Relaxed surfaces of Ca2NiAlO5 (Ima2)

Miller indices refer to the conventional cell with roughly a = 14.5 Å, b = 5.7 Å, c = 5.2 Å. A slab's termination, or an adsorbate's site, needn't be the most stable one. Unless it was free, the lattice is the bulk crystal's, which may come from another functional.

A (110) slab (8 Al, 16 Ca, 8 Ni and 40 O atoms, net moment 7.9 μB), relaxed in RPBE with the first 34 atoms held:
72
Lattice="8.2516 0 0 -3.4366 10.0806 0 0 0 25.5793" pbc="T T F"
O 4.655 2.319 10.72
O 2.937 7.359 10.72
Ca 7.039 2.406 10.893
Ca 5.321 7.446 10.893
Al 4.202 4.05 11.054
Al 2.484 9.09 11.054
O 0.389 4.403 11.341
O 5.706 4.965 11.297
O -1.329 9.443 11.341
O 3.988 10.005 11.297
O 1.269 1.89 11.397
O -0.449 6.93 11.397
Ca 3.394 1.163 12.392
O 3.036 4.055 12.395
Ca 1.675 6.204 12.392
O 1.318 9.095 12.395
Ni 1.063 3.251 12.79
Ni -0.656 8.291 12.79
Ca 0.492 0.174 13.188
O 7.26 2.682 13.185
Ca -1.226 5.214 13.188
O 5.542 7.722 13.185
O 1.731 2.047 14.182
O 0.892 4.574 14.238
O 0.013 7.087 14.182
O -0.826 9.614 14.238
O 4.591 1.772 14.282
O 2.873 6.812 14.282
Al 6.34 1.966 14.526
Al 4.622 7.006 14.526
Ca 3.38 3.972 14.687
Ca 1.662 9.012 14.687
O 7.039 0.318 14.86
O 5.321 5.359 14.86
O 3.279 7.111 7.785
O 5.21 1.903 7.893
Ca 6.827 0.173 8.02
Ca 5.457 4.165 8.129
Ni 5.011 7.449 8.125
O -1.88 6.417 8.729
O -2.7 9.048 8.779
O 2.545 1.01 9.11
O -0.091 1.484 9.065
O -0.89 3.937 9.095
O 0.827 6.132 9.119
Al 2.579 6.321 9.247
Al 4.284 1.274 9.256
Ca 1.333 3.276 9.392
Ca -0.305 8.329 9.415
O 3.42 4.695 9.508
O 1.66 9.724 9.555
Ni 0.958 0.403 10.147
Ni -0.747 5.444 10.151
Ni 2.864 1.056 15.434
Ni 1.178 6.093 15.427
O 4.895 8.028 16.015
O 6.558 2.94 16.078
Ca 0.75 3.104 16.171
Ca -0.88 8.119 16.182
Al 6.239 4.749 16.329
Al 4.535 9.808 16.328
O 1.199 0.687 16.473
O -0.449 5.549 16.457
O 1.34 7.586 16.516
O 0.452 10.018 16.488
O 2.238 5.095 16.793
O 3.191 2.518 16.858
Ca 5.266 1.269 17.456
Ni 3.641 4.161 17.456
Ca 3.209 7.373 17.551
O 3.412 9.724 17.688
O 5.209 4.976 17.789

A (110) slab (8 Al, 16 Ca, 8 Ni and 40 O atoms, net moment 8 μB), relaxed in RPBE with the first 49 atoms held:
72
Lattice="8.2516 0 0 -3.4366 10.0806 0 0 0 25.5793" pbc="T T F"
O 3.279 7.111 6.535
O 5.21 1.903 6.643
Ca 6.827 0.173 6.77
Ca 5.457 4.165 6.879
Ni 5.011 7.449 6.875
O -1.88 6.417 7.479
O -2.7 9.048 7.529
O -0.091 1.484 7.815
O -0.89 3.937 7.845
O 2.545 1.01 7.86
O 0.827 6.132 7.869
Al 4.284 1.274 8.006
Al 2.579 6.321 7.997
Ca 1.333 3.276 8.142
Ca -0.305 8.329 8.165
O 3.42 4.695 8.258
O 1.66 9.724 8.305
Ni 0.958 0.403 8.897
Ni -0.747 5.444 8.901
O 4.655 2.319 9.47
O 2.937 7.359 9.47
Ca 7.039 2.406 9.643
Ca 5.321 7.446 9.643
Al 4.202 4.05 9.804
Al 2.484 9.09 9.804
O 5.706 4.965 10.047
O 3.988 10.005 10.047
O 1.269 1.89 10.147
O 0.389 4.403 10.091
O -0.449 6.93 10.147
O -1.329 9.443 10.091
Ca 3.394 1.163 11.142
O 3.036 4.055 11.145
Ca 1.675 6.204 11.142
O 1.318 9.095 11.145
Ni 1.063 3.251 11.54
Ni -0.656 8.291 11.54
Ca 0.492 0.174 11.938
O 7.26 2.682 11.935
Ca -1.226 5.214 11.938
O 5.542 7.722 11.935
O 1.731 2.047 12.932
O 0.013 7.087 12.932
O 4.591 1.772 13.032
O 0.892 4.574 12.988
O 2.873 6.812 13.032
O -0.826 9.614 12.988
Al 6.34 1.966 13.276
Al 4.622 7.006 13.276
Ca 3.405 3.932 13.294
Ca 1.642 9.016 13.405
O 5.318 5.34 13.626
O 7.024 0.331 13.66
Ni 2.861 1.055 14.195
Ni 1.183 6.091 14.178
O 6.567 2.936 14.83
O 4.897 8.025 14.766
Ca 0.766 3.109 14.916
Ca -0.877 8.117 14.937
Al 6.24 4.738 15.084
Al 4.539 9.802 15.1
O 1.205 0.679 15.232
O -0.449 5.552 15.21
O 0.457 10.014 15.238
O 1.346 7.59 15.258
O 2.224 5.102 15.542
O 3.182 2.497 15.604
Ni 3.633 4.153 16.136
Ca 5.288 1.256 16.2
Ca 3.21 7.37 16.305
O 5.195 4.954 16.535
O 3.428 9.711 16.469

A (110) slab with N added as an adsorbate (8 Al, 16 Ca, 1 N, 8 Ni and 40 O atoms, net moment 6.7 μB), relaxed in RPBE with the first 49 atoms held:
73
Lattice="8.2516 0 0 -3.4366 10.0806 0 0 0 25.5793" pbc="T T F"
O 3.279 7.111 6.535
O 5.21 1.903 6.643
Ca 6.827 0.173 6.77
Ca 5.457 4.165 6.879
Ni 5.011 7.449 6.875
O -1.88 6.417 7.479
O -2.7 9.048 7.529
O -0.091 1.484 7.815
O -0.89 3.937 7.845
O 2.545 1.01 7.86
O 0.827 6.132 7.869
Al 4.284 1.274 8.006
Al 2.579 6.321 7.997
Ca 1.333 3.276 8.142
Ca -0.305 8.329 8.165
O 3.42 4.695 8.258
O 1.66 9.724 8.305
Ni 0.958 0.403 8.897
Ni -0.747 5.444 8.901
O 4.655 2.319 9.47
O 2.937 7.359 9.47
Ca 7.039 2.406 9.643
Ca 5.321 7.446 9.643
Al 4.202 4.05 9.804
Al 2.484 9.09 9.804
O 5.706 4.965 10.047
O 3.988 10.005 10.047
O 1.269 1.89 10.147
O 0.389 4.403 10.091
O -0.449 6.93 10.147
O -1.329 9.443 10.091
Ca 3.394 1.163 11.142
O 3.036 4.055 11.145
Ca 1.675 6.204 11.142
O 1.318 9.095 11.145
Ni 1.063 3.251 11.54
Ni -0.656 8.291 11.54
Ca 0.492 0.174 11.938
O 7.26 2.682 11.935
Ca -1.226 5.214 11.938
O 5.542 7.722 11.935
O 1.731 2.047 12.932
O 0.013 7.087 12.932
O 4.591 1.772 13.032
O 0.892 4.574 12.988
O 2.873 6.812 13.032
O -0.826 9.614 12.988
Al 6.34 1.966 13.276
Al 4.622 7.006 13.276
Ca 3.396 3.94 13.344
Ca 1.627 9.07 13.408
O 7.038 0.333 13.641
O 5.321 5.349 13.687
Ni 2.837 1.066 14.207
Ni 1.195 6.119 14.166
O 6.595 2.932 14.816
O 4.882 8.025 14.784
Ca 0.815 3.111 14.919
Ca -0.89 8.159 14.932
Al 6.323 4.703 15.03
Al 4.528 9.816 15.098
O 1.208 0.685 15.238
O 1.314 7.638 15.218
O -0.442 5.562 15.262
O 0.429 10.068 15.284
O 3.209 2.635 15.379
O 2.308 5.175 15.586
Ca 5.264 1.356 16.247
Ca 3.118 7.441 16.321
Ni 3.566 4.18 16.359
O 3.402 9.763 16.454
N 5.194 4.759 16.699
O 5.205 3.681 17.481

A (110) slab with N added as an adsorbate (8 Al, 16 Ca, 1 N, 8 Ni and 40 O atoms, net moment 5 μB), relaxed in RPBE with the first 49 atoms held:
73
Lattice="8.2516 0 0 -3.4366 10.0806 0 0 0 25.5793" pbc="T T F"
O 3.279 7.111 6.535
O 5.21 1.903 6.643
Ca 6.827 0.173 6.77
Ca 5.457 4.165 6.879
Ni 5.011 7.449 6.875
O -1.88 6.417 7.479
O -2.7 9.048 7.529
O -0.091 1.484 7.815
O -0.89 3.937 7.845
O 2.545 1.01 7.86
O 0.827 6.132 7.869
Al 4.284 1.274 8.006
Al 2.579 6.321 7.997
Ca 1.333 3.276 8.142
Ca -0.305 8.329 8.165
O 3.42 4.695 8.258
O 1.66 9.724 8.305
Ni 0.958 0.403 8.897
Ni -0.747 5.444 8.901
O 4.655 2.319 9.47
O 2.937 7.359 9.47
Ca 7.039 2.406 9.643
Ca 5.321 7.446 9.643
Al 4.202 4.05 9.804
Al 2.484 9.09 9.804
O 5.706 4.965 10.047
O 3.988 10.005 10.047
O 1.269 1.89 10.147
O 0.389 4.403 10.091
O -0.449 6.93 10.147
O -1.329 9.443 10.091
Ca 3.394 1.163 11.142
O 3.036 4.055 11.145
Ca 1.675 6.204 11.142
O 1.318 9.095 11.145
Ni 1.063 3.251 11.54
Ni -0.656 8.291 11.54
Ca 0.492 0.174 11.938
O 7.26 2.682 11.935
Ca -1.226 5.214 11.938
O 5.542 7.722 11.935
O 1.731 2.047 12.932
O 0.013 7.087 12.932
O 4.591 1.772 13.032
O 0.892 4.574 12.988
O 2.873 6.812 13.032
O -0.826 9.614 12.988
Al 6.34 1.966 13.276
Al 4.622 7.006 13.276
Ca 3.44 3.941 13.317
Ca 1.659 9.009 13.432
O 5.327 5.356 13.601
O 7.065 0.366 13.713
Ni 2.828 1.026 14.164
Ni 1.226 6.042 14.18
O 4.995 8.082 14.722
Ca 0.637 3.172 14.84
O 6.445 2.972 14.866
Ca -0.774 8.044 14.995
Al 6.179 4.804 15.114
Al 4.656 9.841 15.109
O -0.441 5.508 15.216
O 3.892 0.043 15.285
O 1.268 0.818 15.27
O 2.426 4.512 15.317
O 1.473 7.495 15.313
Ca 5.457 1.143 16.331
Ca 3.426 7.379 16.34
O 5.102 5.345 16.448
O 3.592 9.685 16.509
Ni 3.586 4.35 16.725
N 3.557 3.294 18.017
O 4.101 2.204 18.155

A (110) slab (8 Al, 16 Ca, 8 Ni and 40 O atoms, net moment 6.7 μB), relaxed in RPBE with the first 49 atoms held:
72
Lattice="8.2516 0 0 -3.4366 10.0806 0 0 0 25.5793" pbc="T T F"
O 3.279 7.111 6.535
O 5.21 1.903 6.643
Ca 6.827 0.173 6.77
Ca 5.457 4.165 6.879
Ni 5.011 7.449 6.875
O -1.88 6.417 7.479
O -2.7 9.048 7.529
O -0.091 1.484 7.815
O -0.89 3.937 7.845
O 2.545 1.01 7.86
O 0.827 6.132 7.869
Al 4.284 1.274 8.006
Al 2.579 6.321 7.997
Ca 1.333 3.276 8.142
Ca -0.305 8.329 8.165
O 3.42 4.695 8.258
O 1.66 9.724 8.305
Ni 0.958 0.403 8.897
Ni -0.747 5.444 8.901
O 4.655 2.319 9.47
O 2.937 7.359 9.47
Ca 7.039 2.406 9.643
Ca 5.321 7.446 9.643
Al 4.202 4.05 9.804
Al 2.484 9.09 9.804
O 5.706 4.965 10.047
O 3.988 10.005 10.047
O 1.269 1.89 10.147
O 0.389 4.403 10.091
O -0.449 6.93 10.147
O -1.329 9.443 10.091
Ca 3.394 1.163 11.142
O 3.036 4.055 11.145
Ca 1.675 6.204 11.142
O 1.318 9.095 11.145
Ni 1.063 3.251 11.54
Ni -0.656 8.291 11.54
Ca 0.492 0.174 11.938
O 7.26 2.682 11.935
Ca -1.226 5.214 11.938
O 5.542 7.722 11.935
O 1.731 2.047 12.932
O 0.013 7.087 12.932
O 4.591 1.772 13.032
O 0.892 4.574 12.988
O 2.873 6.812 13.032
O -0.826 9.614 12.988
Al 6.34 1.966 13.276
Al 4.622 7.006 13.276
Ca 3.425 3.899 13.302
Ca 1.612 9.054 13.406
O 5.322 5.346 13.635
O 7.019 0.331 13.65
Ni 2.813 1.057 14.221
Ni 1.194 6.104 14.171
O 6.573 2.944 14.826
O 4.888 8.041 14.769
Ca 0.766 3.124 14.914
Ca -0.89 8.112 14.927
Al 6.25 4.742 15.085
Al 4.519 9.82 15.103
O -0.437 5.558 15.204
O 1.336 7.615 15.234
O 1.161 0.725 15.257
O 0.395 10.029 15.277
O 3.221 2.57 15.544
O 2.227 5.162 15.575
Ca 5.253 1.291 16.184
Ni 3.626 4.215 16.165
Ca 3.182 7.413 16.31
O 5.218 4.949 16.549
O 3.389 9.73 16.457

A (110) slab with C added as an adsorbate (8 Al, 1 C, 16 Ca, 8 Ni and 40 O atoms, net moment 9.9 μB), relaxed in RPBE with the first 49 atoms held:
73
Lattice="8.2516 0 0 -3.4366 10.0806 0 0 0 25.5793" pbc="T T F"
O 5.209 4.976 6.54
O 3.412 9.724 6.641
Ca 3.209 7.373 6.779
Ca 5.266 1.269 6.873
Ni 3.641 4.161 6.873
O 3.191 2.518 7.471
O 2.238 5.095 7.537
O 1.34 7.586 7.813
O 0.452 10.018 7.841
O 1.199 0.687 7.857
O -0.449 5.549 7.872
Al 6.239 4.749 8
Al 4.535 9.808 8.001
Ca -0.88 8.119 8.147
Ca 0.75 3.104 8.158
O 6.558 2.94 8.251
O 4.895 8.028 8.314
Ni 2.864 1.056 8.895
Ni 1.178 6.093 8.903
O 7.039 0.318 9.47
O 5.321 5.359 9.47
Ca 3.38 3.972 9.643
Ca 1.662 9.012 9.643
Al 6.34 1.966 9.804
Al 4.622 7.006 9.804
O 4.591 1.772 10.047
O 2.873 6.812 10.047
O 1.731 2.047 10.147
O 0.892 4.574 10.091
O 0.013 7.087 10.147
O -0.826 9.614 10.091
Ca 0.492 0.174 11.142
O 7.26 2.682 11.145
Ca -1.226 5.214 11.142
O 5.542 7.722 11.145
Ni 1.063 3.251 11.54
Ni -0.656 8.291 11.54
Ca 3.394 1.163 11.938
O 3.036 4.055 11.935
Ca 1.675 6.204 11.938
O 1.318 9.095 11.935
O 1.269 1.89 12.932
O -0.449 6.93 12.932
O 0.389 4.403 12.988
O 5.706 4.965 13.032
O -1.329 9.443 12.988
O 3.988 10.005 13.032
Al 4.202 4.05 13.276
Al 2.484 9.09 13.276
Ca 7.093 2.422 13.32
Ca 5.346 7.381 13.287
O 2.996 7.374 13.61
O 4.619 2.325 13.777
Ni 0.915 0.307 14.099
Ni -0.787 5.371 14.158
O 1.675 9.66 14.797
Ca 1.367 3.736 14.941
O 3.539 4.782 14.866
Ca -0.218 8.105 14.925
Al 4.556 1.235 15.216
O -0.851 3.749 15.156
Al 2.738 6.445 15.157
O 1.03 6.095 15.307
O -2.606 8.941 15.403
O 2.792 0.968 15.609
O -1.746 6.232 15.67
O 0.699 1.404 16.043
Ca 5.617 4.044 16.243
Ni 5.193 7.321 16.183
Ca 3.568 9.898 16.336
C 1.915 1.507 16.461
O 5.62 1.734 16.487
O 3.388 7.462 16.512

A (110) slab with C added as an adsorbate (8 Al, 1 C, 16 Ca, 8 Ni and 40 O atoms, net moment 6.4 μB), relaxed in RPBE with the first 49 atoms held:
73
Lattice="8.2516 0 0 -3.4366 10.0806 0 0 0 25.5793" pbc="T T F"
O 3.279 7.111 6.535
O 5.21 1.903 6.643
Ca 6.827 0.173 6.77
Ca 5.457 4.165 6.879
Ni 5.011 7.449 6.875
O -1.88 6.417 7.479
O -2.7 9.048 7.529
O -0.091 1.484 7.815
O -0.89 3.937 7.845
O 2.545 1.01 7.86
O 0.827 6.132 7.869
Al 4.284 1.274 8.006
Al 2.579 6.321 7.997
Ca 1.333 3.276 8.142
Ca -0.305 8.329 8.165
O 3.42 4.695 8.258
O 1.66 9.724 8.305
Ni 0.958 0.403 8.897
Ni -0.747 5.444 8.901
O 4.655 2.319 9.47
O 2.937 7.359 9.47
Ca 7.039 2.406 9.643
Ca 5.321 7.446 9.643
Al 4.202 4.05 9.804
Al 2.484 9.09 9.804
O 5.706 4.965 10.047
O 3.988 10.005 10.047
O 1.269 1.89 10.147
O 0.389 4.403 10.091
O -0.449 6.93 10.147
O -1.329 9.443 10.091
Ca 3.394 1.163 11.142
O 3.036 4.055 11.145
Ca 1.675 6.204 11.142
O 1.318 9.095 11.145
Ni 1.063 3.251 11.54
Ni -0.656 8.291 11.54
Ca 0.492 0.174 11.938
O 7.26 2.682 11.935
Ca -1.226 5.214 11.938
O 5.542 7.722 11.935
O 1.731 2.047 12.932
O 0.013 7.087 12.932
O 4.591 1.772 13.032
O 0.892 4.574 12.988
O 2.873 6.812 13.032
O -0.826 9.614 12.988
Al 6.34 1.966 13.276
Al 4.622 7.006 13.276
Ca 3.362 3.982 13.364
Ca 1.666 9.044 13.416
O 5.348 5.361 13.623
O 7.043 0.388 13.793
Ni 2.86 1.051 14.223
Ni 1.213 6.127 14.18
O 4.964 7.973 14.75
Ca -0.85 8.183 14.891
O 6.544 3.071 14.973
Ca 0.908 3.218 14.994
Al 6.192 5.129 15.172
Al 4.559 9.72 15.197
O 0.483 10.021 15.245
O 1.219 0.6 15.313
O 2.35 5.073 15.266
O -0.406 5.613 15.266
O 1.417 7.608 15.298
O 3.034 2.537 15.442
C 5.741 2.613 15.936
Ni 4.308 3.574 16.192
Ca 3.353 6.949 16.223
O 5.112 5.234 16.563
O 3.574 9.391 16.632
Ca 5.165 0.342 16.893

A (110) slab with C added as an adsorbate (8 Al, 1 C, 16 Ca, 8 Ni and 40 O atoms, net moment 6 μB), relaxed in RPBE with the first 49 atoms held:
73
Lattice="8.2516 0 0 -3.4366 10.0806 0 0 0 25.5793" pbc="T T F"
O 3.279 7.111 6.535
O 5.21 1.903 6.643
Ca 6.827 0.173 6.77
Ca 5.457 4.165 6.879
Ni 5.011 7.449 6.875
O -1.88 6.417 7.479
O -2.7 9.048 7.529
O -0.091 1.484 7.815
O -0.89 3.937 7.845
O 2.545 1.01 7.86
O 0.827 6.132 7.869
Al 4.284 1.274 8.006
Al 2.579 6.321 7.997
Ca 1.333 3.276 8.142
Ca -0.305 8.329 8.165
O 3.42 4.695 8.258
O 1.66 9.724 8.305
Ni 0.958 0.403 8.897
Ni -0.747 5.444 8.901
O 4.655 2.319 9.47
O 2.937 7.359 9.47
Ca 7.039 2.406 9.643
Ca 5.321 7.446 9.643
Al 4.202 4.05 9.804
Al 2.484 9.09 9.804
O 5.706 4.965 10.047
O 3.988 10.005 10.047
O 1.269 1.89 10.147
O 0.389 4.403 10.091
O -0.449 6.93 10.147
O -1.329 9.443 10.091
Ca 3.394 1.163 11.142
O 3.036 4.055 11.145
Ca 1.675 6.204 11.142
O 1.318 9.095 11.145
Ni 1.063 3.251 11.54
Ni -0.656 8.291 11.54
Ca 0.492 0.174 11.938
O 7.26 2.682 11.935
Ca -1.226 5.214 11.938
O 5.542 7.722 11.935
O 1.731 2.047 12.932
O 0.013 7.087 12.932
O 4.591 1.772 13.032
O 0.892 4.574 12.988
O 2.873 6.812 13.032
O -0.826 9.614 12.988
Al 6.34 1.966 13.276
Al 4.622 7.006 13.276
Ca 3.42 3.951 13.312
Ca 1.647 9.011 13.432
O 5.316 5.345 13.583
O 7.056 0.362 13.724
Ni 2.81 1.024 14.178
Ni 1.218 6.046 14.182
O 5.005 8.071 14.72
Ca 0.614 3.193 14.833
O 6.448 2.966 14.867
Ca -0.782 8.029 14.996
Al 6.141 4.8 15.12
Al 4.65 9.823 15.116
O -0.482 5.512 15.227
O 3.869 0.049 15.311
O 1.245 0.831 15.276
O 2.364 4.686 15.323
O 1.457 7.508 15.305
Ca 5.481 1.104 16.31
Ca 3.428 7.278 16.299
O 5.005 5.303 16.406
O 3.589 9.645 16.511
Ni 3.482 4.155 16.66
C 3.877 3.028 17.9
O 4.283 2.157 18.586

A (411) slab (8 Al, 16 Ca, 8 Ni and 40 O atoms, net moment 10.6 μB), relaxed in r2SCAN with the first 29 atoms held:
72
Lattice="7.6186 0 0 3.3223 10.4175 0 0 0 25.6161" pbc="T T F"
Ca 3.451 3.921 11.193
O 7.553 1.237 11.276
Ni 1.835 1.428 11.432
Ni 5.644 1.428 11.432
Ca 7.52 3.743 11.36
Al 8.711 6.714 11.36
O 3.744 1.571 11.632
Ca 7.016 9.472 11.559
Ca 3.467 9.294 11.726
Al 5.538 6.278 11.768
O 7.259 5.951 12.074
O 5.196 7.905 12.307
O 9.056 10.293 12.552
O 1.63 3.072 12.708
O 9.55 7.532 12.657
O 4.588 5.171 12.805
O 1.924 0.209 12.908
O 5.985 2.698 13.057
Ca 7.503 1.146 13.792
O 7.31 8.88 13.875
Ca 3.954 0.968 13.958
Al 5.145 3.939 13.959
Ni 5.401 9.071 14.031
Ni 9.21 9.071 14.031
Ca 3.451 6.698 14.158
O 3.5 9.214 14.231
Ca 7.52 6.52 14.324
Al 1.973 3.503 14.367
O 3.693 3.177 14.673
O 1.404 0.565 7.84
O 9.103 7.582 7.852
O 5.348 8.008 8.145
Ca 7.124 6.783 8.452
Ca 3.494 6.741 8.609
O 3.566 4.126 8.652
Ca 3.357 1.435 8.831
O 7.363 4.424 8.822
Al 4.744 9.503 8.75
Ca 7.289 1.479 8.928
O 5.251 0.143 9.048
Ni 1.65 4.285 9.029
Al 9.092 8.888 9.014
Ni 5.434 4.289 9.123
O 3.185 8.963 9.486
O 1.657 2.654 9.939
O 5.628 2.757 10.092
O 5.168 5.874 10.111
O 5.447 10.308 10.24
O 8.113 7.976 10.269
O 1.987 5.535 10.455
O 1.689 5.191 14.728
O 6.095 4.803 15.142
O 5.511 7.6 15.312
O 1.027 2.402 15.445
O 5.598 0.227 15.481
O 5.661 10.211 15.537
O 9.306 7.874 15.595
Ca 7.361 8.882 16.307
Ca 3.686 8.718 16.417
Al 1.682 1.122 16.541
Ni 5.509 6.147 16.483
Ni 9.398 6.136 16.497
O 3.655 6.41 16.487
O 7.467 6.522 16.74
Al 6.305 1.089 16.789
Ca 7.415 4.12 17.023
O 0.198 0.398 17.23
Ca 3.829 3.519 17.315
O 5.882 2.572 17.377
O 3.01 1.487 17.518
O 1.872 4.727 17.538
O 5.493 5.144 17.876

A (312) slab (10 Al, 20 Ca, 10 Ni and 50 O atoms, net moment 12 μB), relaxed in r2SCAN with the first 35 atoms held:
90
Lattice="8.0765 0 0 2.1412 12.0867 0 0 0 26.0912" pbc="T T F"
O 3.315 5.766 11.109
Ca 4.992 2.621 11.247
O 6.579 0.673 11.403
O 7.633 6.673 11.423
Ca 9.716 10.572 11.552
O 3.967 10.765 11.572
Al 2.088 0.433 11.668
O 3.812 0.717 11.736
O 1.014 4.203 11.736
Ni 7.49 8.552 11.816
O 6.263 4.407 12.242
Ca 5.229 6.585 12.168
O 7.317 10.407 12.262
Al 2.503 4.842 12.392
Ca 7.812 2.449 12.473
O 9.462 8.503 12.508
Ni 5.464 0.123 12.872
O 3.67 3.733 13.076
O 1.403 0.995 13.222
Ca 5.221 9.937 13.36
O 5.721 1.902 13.536
O 6.809 7.989 13.516
Ca 7.804 5.801 13.665
O 2.055 5.994 13.685
Al 2.318 7.75 13.781
O 4.042 8.033 13.848
O 9.32 11.52 13.849
Ni 5.578 3.781 13.929
Ca 3.317 1.814 14.281
O 5.405 5.637 14.374
O 6.493 11.723 14.355
Al 0.592 0.071 14.505
O 7.551 3.733 14.621
Ca 8.042 9.765 14.586
Ni 5.693 7.439 14.985
O 2.469 1.81 7.786
O 8.911 7.993 7.883
Ni 1.617 6.418 7.979
O 3.265 5.888 8.188
Ca 3.638 12.004 8.37
Al 3.964 2.156 8.466
Ni 9.416 9.537 8.791
O 5.325 1.262 8.918
O 8.573 5.533 9.049
O 5.176 10.635 9.039
O 9.532 11.396 9.011
Ca 6.86 7.445 9.178
Ca 1.324 3.305 9.428
O 3.729 3.505 9.535
Al 4.093 5.232 9.581
Ni 7.156 1.161 9.68
O 5.768 5.596 9.773
O 2.88 8.966 9.78
Ca 7.053 11.337 10.03
O 7.194 3.04 10.073
O 8.121 9.189 10.105
O 1.124 1.153 10.344
Al 4.427 9.637 10.25
Ca 1.663 7.248 10.605
Ni 7.365 4.888 10.693
O 5.572 8.492 10.928
O 3.931 11.067 15.16
O 1.615 8.304 15.352
Ca 3.301 5.295 15.613
O 5.978 9.262 15.565
Ca 5.939 1.027 15.701
O 4.909 3.173 15.656
O 8.266 1.201 15.824
O 2.123 3.278 15.786
Al 8.459 2.975 15.947
O 7.265 6.814 15.971
Ni 5.893 11.115 16.087
Ca 3.569 9.218 16.349
O 3.644 0.938 16.468
O 4.704 7.088 16.526
Al 8.84 7.329 16.607
Ca 6.119 4.831 16.689
O 7.814 11.026 16.668
Ni 3.528 2.674 17.06
O 1.758 6.063 17.113
O 7.812 3.61 17.435
Ca 1.653 0.229 17.593
Ca 6.165 8.459 17.648
Al 8.877 10.144 17.652
O 5.181 10.469 17.656
O 3.941 4.232 17.769
O 8.386 8.511 17.881
O 2.386 10.569 17.873
O 2.44 2.209 18.398
Ca 1.63 4.294 18.379

A (110) slab (8 Al, 16 Ca, 8 Ni and 40 O atoms, net moment 8 μB), relaxed in r2SCAN with the first 30 atoms held:
72
Lattice="8.0765 0 0 -3.3636 9.8666 0 0 0 25.3734" pbc="T T F"
Ca 6.897 2.374 10.82
Ca 5.215 7.307 10.82
Al 4.121 3.959 10.986
Al 2.439 8.893 10.986
O 5.611 4.851 11.193
O 3.929 9.784 11.193
O 1.219 1.851 11.327
O 0.361 4.312 11.28
O -0.462 6.784 11.327
O -1.321 9.245 11.28
Ca 3.315 1.153 12.297
O 2.955 3.945 12.288
Ca 1.633 6.086 12.297
O 1.273 8.879 12.288
Ni 1.046 3.19 12.687
Ni -0.636 8.124 12.687
Ca 0.494 0.191 13.077
O 7.15 2.622 13.085
Ca -1.187 5.125 13.077
O 5.468 7.556 13.085
O 1.727 2.024 14.046
O 0.045 6.957 14.046
O 0.903 4.497 14.093
O -0.779 9.43 14.093
O 4.494 1.717 14.18
O 2.812 6.65 14.18
Al 6.218 1.921 14.388
Al 4.536 6.854 14.388
Ca 3.307 3.904 14.553
Ca 1.625 8.837 14.553
O 5.098 1.812 7.846
O 3.158 7.122 7.804
Ca 6.688 0.046 8.012
Ca 5.334 4.034 8.117
Ni 4.917 7.246 8.054
O -1.849 6.259 8.749
O -2.655 8.807 8.849
O -0.097 1.433 9.028
O 2.469 0.953 9.107
O -0.853 3.846 9.065
O 0.805 5.972 9.111
Al 4.187 1.216 9.192
Al 2.522 6.209 9.192
Ca 1.323 3.216 9.353
O 3.363 4.612 9.443
Ca -0.328 8.157 9.373
O 1.612 9.494 9.522
Ni 0.931 0.398 10.105
Ni -0.726 5.325 10.099
O 4.548 2.277 10.592
O 2.906 7.185 10.647
O 5.219 5.221 14.733
O 6.899 0.323 14.772
Ni 2.822 1.033 15.278
Ni 1.167 5.978 15.265
O 4.824 7.848 15.846
O 6.424 2.889 15.934
Ca 0.761 3.056 15.997
Ca -0.855 7.951 16.026
Al 6.123 4.671 16.179
Al 4.468 9.583 16.183
O 1.222 0.646 16.277
O -0.4 5.444 16.253
O 1.346 7.422 16.347
O 0.458 9.802 16.31
O 2.236 4.962 16.527
O 3.153 2.466 16.619
Ca 5.203 1.233 17.263
Ni 3.595 4.044 17.317
Ca 3.217 7.129 17.359
O 3.374 9.483 17.525
O 5.073 5.008 17.57

A (121) slab (10 Al, 20 Ca, 10 Ni and 50 O atoms, net moment 12.1 μB), relaxed in r2SCAN with the first 36 atoms held:
90
Lattice="8.0765 0 0 -2.8015 10.5695 0 0 0 28.2655" pbc="T T F"
Ni 0.702 3.255 11.748
Ca 4.767 7.974 11.878
Al 4.077 2.06 12.095
O -0.414 1.803 12.342
O 2.353 2.136 12.376
O 2.671 6.891 12.382
O 4.762 3.631 12.61
Ca 0.272 6.186 12.567
O 6.021 6.212 12.76
O 5.009 0.811 12.887
O -1.988 9.836 12.934
Ni 6.981 0.121 12.957
Ca 2.848 4.714 13.396
O 0.668 8.511 13.445
O 0.444 3.972 13.507
O 3.495 9.023 13.633
Ca 6.43 2.926 14.085
Al -0.822 9.186 14.063
Ni 2.383 7.556 14.165
Ca 1.173 1.706 14.295
Al 5.759 6.361 14.511
O 7.155 0.622 14.798
O 1.267 6.104 14.759
O 4.035 6.438 14.793
O -1.633 7.932 15.026
Ca 1.954 10.488 14.984
O -0.374 10.513 15.176
O 6.691 5.112 15.304
O 2.495 3.568 15.35
Ni 0.587 4.422 15.373
Ca 4.529 9.015 15.812
O 5.151 2.242 15.861
O 2.126 8.273 15.923
O -0.098 2.755 16.05
Al 3.662 2.918 16.479
Ca 0.035 7.227 16.502
O 1.191 3.576 7.798
O 2.914 1.415 8.159
Ni 1.125 1.852 8.277
O 5.603 0.028 8.816
O 0.137 0.398 8.763
Al 4.012 0.569 9.201
Ca 0.147 4.907 9.316
Ca 3.021 3.553 9.441
Ni 4.252 9.538 9.362
Al -0.52 8.425 9.864
O -2.196 8.585 9.912
O 0.836 2.491 10.035
O 3.161 8.103 9.956
Ca 6.659 1.768 10.184
O 0.345 7.016 10.213
O 0.309 9.913 10.151
O 4.355 1.932 10.355
O 4.334 5.407 10.404
Ni 2.702 6.412 10.549
O 6.949 4.171 10.919
Ca 1.161 0.419 11.022
O 1.737 4.761 11.013
O 4.064 10.234 11.16
Al 5.515 4.881 11.595
Ca 1.992 9.241 11.687
Ni 6.896 1.317 16.612
Ca 2.906 5.996 16.719
Al 2.168 0.079 16.918
O 2.972 10.426 17.147
O 0.462 0.175 17.245
O 0.659 4.891 17.263
O 2.866 1.627 17.412
Ca 6.399 4.215 17.355
O 4.081 4.203 17.626
O 0.214 9.358 17.712
O 4.259 7.853 17.825
Ni 2.196 8.808 17.793
Ca 0.995 2.766 18.165
O 1.668 7.092 18.314
O 6.821 2.036 18.359
O -1.165 6.47 18.403
Ca 4.672 1.138 18.897
Ni 0.573 5.748 19.008
Al 5.374 7.098 19.041
Ca 4.509 9.999 18.993
Al 3.646 4.302 19.411
O 1.878 4.565 19.504
O 2.289 9.399 19.624
O 4.406 5.842 19.815
Ca -0.162 8.498 19.784
O 5.72 8.497 20.042
O 3.951 2.769 20.074
Ca 2.702 7.191 20.386
O 0.577 6.585 20.601
